Relaxed surfaces of Zr3Si2 (P4/mbm)

Miller indices refer to the conventional cell with roughly a = 7.1 Å, c = 3.7 Å. A slab's termination, or an adsorbate's site, needn't be the most stable one. Unless it was free, the lattice is the bulk crystal's, which may come from another functional.

A (301) slab (24 Si and 36 Zr atoms), relaxed in r2SCAN with the first 23 atoms held:
60
Lattice="7.1063 0 0 0 13.1961 0 0 0 26.9323" pbc="T T F"
Zr 2.317 8.473 11.448
Zr 4.789 4.019 11.535
Zr 0 6.246 11.492
Si 6.24 1.676 11.76
Si 2.686 5.779 12.222
Zr 1.236 3.437 12.446
Zr 3.553 1.21 12.49
Zr 5.87 12.179 12.533
Si 4.42 9.836 12.758
Si 0.867 0.743 13.22
Zr 2.317 11.596 13.444
Zr 4.789 7.142 13.531
Zr 0 9.369 13.488
Si 6.24 4.8 13.756
Si 2.686 8.903 14.218
Zr 1.236 6.56 14.442
Zr 5.87 2.106 14.529
Zr 3.553 4.333 14.486
Si 4.42 12.959 14.753
Si 0.867 3.866 15.216
Zr 2.317 1.523 15.44
Zr 4.789 10.265 15.527
Zr 0 12.492 15.484
Zr 4.891 10.987 7.727
Zr 0.057 13.175 7.714
Si 6.191 8.623 7.791
Si 2.731 12.616 8.148
Zr 3.599 8.178 8.522
Zr 1.191 10.391 8.533
Zr 5.796 5.949 8.69
Si 4.468 3.607 8.761
Si 0.879 7.66 9.115
Zr 4.765 0.864 9.541
Zr 7.071 3.064 9.453
Zr 2.357 5.358 9.516
Si 6.267 11.773 9.818
Si 2.693 2.698 10.18
Zr 1.257 0.314 10.43
Zr 3.56 11.254 10.508
Zr 5.892 9.061 10.564
Si 4.411 6.756 10.784
Si 0.883 10.814 11.244
Si 6.23 7.924 15.736
Si 2.69 11.986 16.192
Zr 3.547 7.47 16.423
Zr 1.215 9.677 16.404
Zr 5.85 5.239 16.563
Si 4.426 2.859 16.809
Si 0.863 6.974 17.171
Zr 2.391 4.656 17.396
Zr 4.752 0.18 17.456
Zr 0.028 2.396 17.49
Si 6.226 11.058 17.838
Si 2.627 1.935 18.214
Zr 1.277 12.794 18.278
Zr 5.883 8.325 18.429
Zr 3.51 10.569 18.463
Si 4.304 6.143 18.741
Zr 2.302 7.86 19.192
Si 0.902 10.113 19.196
